Relaxed structures: Fm-3m Pt(111) on P-3m1 La2O2S(0001)

9 cells of Pt(111) on 4 of La2O2S(0001), with [01-1] along [11-20]; the film is strained by −3.2% and −3.2% in the plane and +4.4% along its normal. The learned potential PET-MAD placed the film on the substrate, for up to three pairs of terminations. DFT then relaxed up to 6 Å on each side of the interface, with the rest of the substrate held and the rest of the film rigid, and the same atoms of each slab alone.

The interface (La24O24Pt54S12), relaxed in r2SCAN+rVV10:
114
Lattice="8.0848 0 0 -4.0424 7.0017 0 0 0 48" pbc="T T F"
O -0.005 2.33 7.433
O 4.037 2.33 7.433
O -2.026 5.831 7.433
O 2.016 5.831 7.433
La 2.015 1.164 8.001
La 6.057 1.164 8.001
La -0.006 4.665 8.001
La 4.036 4.665 8.001
S 4.037 0.001 9.969
S 8.08 0.001 9.969
S 2.016 3.501 9.969
S 6.059 3.501 9.969
La -0.007 2.331 11.926
La 4.035 2.331 11.926
La -2.028 5.832 11.926
La 2.014 5.832 11.926
O 2.021 1.167 12.558
O 6.064 1.167 12.558
O 0 4.668 12.558
O 4.042 4.668 12.558
O 0 2.334 14.338
O 4.042 2.334 14.338
O -2.021 5.835 14.338
O 2.021 5.835 14.338
La 2.021 1.167 14.973
La 6.064 1.167 14.973
La 0 4.668 14.973
La 4.042 4.668 14.973
S 0 0 16.914
S 4.042 0 16.914
S -2.021 3.501 16.914
S 2.021 3.501 16.914
La 0 2.334 18.855
La 4.042 2.334 18.855
La -2.021 5.835 18.855
La 2.021 5.835 18.855
O 2.021 1.167 19.489
O 6.064 1.167 19.489
O 0 4.668 19.489
O 4.042 4.668 19.489
O 0 2.334 21.27
O 4.042 2.334 21.27
O -2.021 5.835 21.27
O 2.021 5.835 21.27
La 2.021 1.172 21.905
La 6.064 1.166 21.906
La 0.004 4.665 21.905
La 4.038 4.665 21.905
S -2.015 3.494 23.823
S -4.04 7.001 23.828
S 0.01 7.001 23.823
S 2.024 3.5 23.924
La -2.008 5.827 25.594
La -0.029 2.303 25.874
La 4.09 2.307 25.86
La 2.033 5.874 25.877
O 6.071 1.164 26.034
O 2.037 1.072 26.375
O -0.062 4.704 26.381
O 4.134 4.704 26.377
Pt 2.054 0.414 28.364
Pt -0.618 5.025 28.385
Pt 4.711 5.017 28.367
Pt 4.755 0.375 28.728
Pt 7.439 0.374 28.732
Pt 6.096 2.698 28.727
Pt 3.39 2.711 28.85
Pt 0.699 2.706 28.88
Pt 2.049 5.046 28.879
Pt -2.03 5.85 30.55
Pt 0.683 1.152 31.149
Pt 3.345 1.155 31.11
Pt 6.054 1.182 31.137
Pt -0.706 3.546 31.114
Pt 4.722 3.541 31.106
Pt 3.393 5.848 31.148
Pt 0.627 5.854 31.116
Pt 2.018 3.512 31.219
Pt -2.106 4.368 33.418
Pt -0.773 6.676 33.424
Pt -0.762 2.021 33.48
Pt 1.937 2.007 33.511
Pt 4.63 2.018 33.485
Pt 0.575 4.358 33.483
Pt 3.292 4.354 33.508
Pt -3.438 6.675 33.46
Pt 1.931 6.685 33.481
Pt 1.822 0.536 35.833
Pt 4.517 0.536 35.833
Pt 7.212 0.536 35.833
Pt 0.474 2.87 35.833
Pt 3.169 2.87 35.833
Pt 5.864 2.87 35.833
Pt -0.873 5.204 35.833
Pt 1.822 5.204 35.833
Pt 4.517 5.204 35.833
Pt 0.477 1.312 38.189
Pt 3.172 1.312 38.189
Pt 5.867 1.312 38.189
Pt -0.87 3.646 38.189
Pt 1.825 3.646 38.189
Pt 4.52 3.646 38.189
Pt -2.218 5.98 38.189
Pt 0.477 5.98 38.189
Pt 3.172 5.98 38.189
Pt -0.874 2.089 40.59
Pt 1.821 2.089 40.59
Pt 4.516 2.089 40.59
Pt -2.221 4.423 40.59
Pt 0.474 4.423 40.59
Pt 3.169 4.423 40.59
Pt -3.569 6.757 40.59
Pt -0.874 6.757 40.59
Pt 1.821 6.757 40.59

The strained slab of Fm-3m Pt(111) alone (Pt54), relaxed in r2SCAN+rVV10:
54
Lattice="8.0848 0 0 -4.0424 7.0017 0 0 0 25.6" pbc="T T F"
Pt -0.601 1.858 6.846
Pt 2.094 1.858 6.846
Pt 4.789 1.858 6.846
Pt -1.948 4.192 6.846
Pt 0.746 4.192 6.846
Pt 3.441 4.192 6.846
Pt -3.296 6.526 6.846
Pt -0.601 6.526 6.846
Pt 2.094 6.526 6.846
Pt -0.311 0.539 9.245
Pt 2.384 0.539 9.245
Pt 5.079 0.539 9.245
Pt -1.659 2.873 9.245
Pt 1.036 2.873 9.245
Pt 3.731 2.873 9.245
Pt -3.006 5.206 9.245
Pt -0.311 5.206 9.245
Pt 2.384 5.206 9.245
Pt 1.584 1.662 11.621
Pt 4.279 1.662 11.621
Pt 6.974 1.662 11.621
Pt 0.237 3.996 11.621
Pt 2.932 3.996 11.621
Pt 5.627 3.996 11.621
Pt -1.11 6.33 11.621
Pt 1.584 6.33 11.621
Pt 4.279 6.33 11.621
Pt 2.056 0.412 14.012
Pt 4.751 0.412 14.012
Pt 7.446 0.412 14.012
Pt 0.709 2.746 14.012
Pt 3.403 2.746 14.012
Pt 6.098 2.746 14.012
Pt -0.639 5.08 14.012
Pt 2.056 5.08 14.012
Pt 4.751 5.08 14.012
Pt 0.711 1.188 16.368
Pt 3.406 1.188 16.368
Pt 6.101 1.188 16.368
Pt -0.636 3.522 16.368
Pt 2.059 3.522 16.368
Pt 4.754 3.522 16.368
Pt -1.984 5.856 16.368
Pt 0.711 5.856 16.368
Pt 3.406 5.856 16.368
Pt -0.64 1.966 18.769
Pt 2.055 1.966 18.769
Pt 4.75 1.966 18.769
Pt -1.987 4.299 18.769
Pt 0.708 4.299 18.769
Pt 3.403 4.299 18.769
Pt -3.334 6.633 18.769
Pt -0.64 6.633 18.769
Pt 2.055 6.633 18.769
